Monoclinic K2AuLiS2 from first principles

This crystal was built from Cs2AuCuSe2 (C2/m; itself a constructed crystal) by replacing Cs by K, then replacing Se by S, then replacing Cu by Li.

Structure relaxed by r2SCAN in a DFT program. Also run on that structure: the hybrid HSE06. Relaxed separately: PBEsol and the machine-learned potential SevenNet-l3i5.

Computing times, on virtual CPUs of a shared AMD EPYC server
Method | k-points | One run
r2SCAN | 5×5×5 | 30 s on 1 CPU
PBEsol | 5×5×5 | 22 s on 1 CPU
r2SCAN+D3(BJ) | 5×5×5 | 19 s on 1 CPU
HSE06 | 4×4×4 | 61 s on 1 CPU
SevenNet-l3i5 | n/a | under 1 s on 1 CPU
One run is the wall time to compute the 6-atom cell from scratch, at fixed geometry with those k-points, plus any analysis of its bands, orbitals and charges, which differs between methods. Semilocal runs correct the energies, forces and stresses of HSE06 for a coarse k-mesh, and a single run's time leaves them out.

The formation energy's elemental references include the S8 molecule. The HSE06 k-mesh is coarse, which can put its gap about 0.05 eV off.

data_K2AuLiS2
_symmetry_space_group_name_H-M 'C2/m'
_symmetry_Int_Tables_number 12
_cell_length_a 14.948
_cell_length_b 4.636
_cell_length_c 4.994
_cell_angle_alpha 90
_cell_angle_beta 90.05
_cell_angle_gamma 90
loop_
_atom_site_label
_atom_site_fract_x
_atom_site_fract_y
_atom_site_fract_z
Li1 0 0 0
S1 0.1293 0 0.758
K1 0.6598 0 0.2727
Au1 0 0 0.5

Band gap (eV): r2SCAN gives 2.40, HSE06 gives 2.96, PBEsol gives 1.91
Formation energy (eV/atom): r2SCAN gives −1.079, PBEsol gives −0.912, SevenNet-l3i5 gives −0.947
Volume per atom (Å³): r2SCAN gives 28.84, PBEsol gives 28.35, SevenNet-l3i5 gives 30.33
Bulk modulus (GPa): PBEsol gives 17, SevenNet-l3i5 gives 14
Harmonic-mean electron mass (m_e): r2SCAN gives 0.555, HSE06 gives 0.584, PBEsol gives 0.601
Harmonic-mean hole mass (m_e): r2SCAN gives 1.50, HSE06 gives 1.42, PBEsol gives 1.39
Mean electronic permittivity: r2SCAN gives 3.43, PBEsol gives 3.74

In r2SCAN the gap is indirect; the valence edge is mainly S p.

At 0 K, r2SCAN finds a vibration that is very soft or unstable.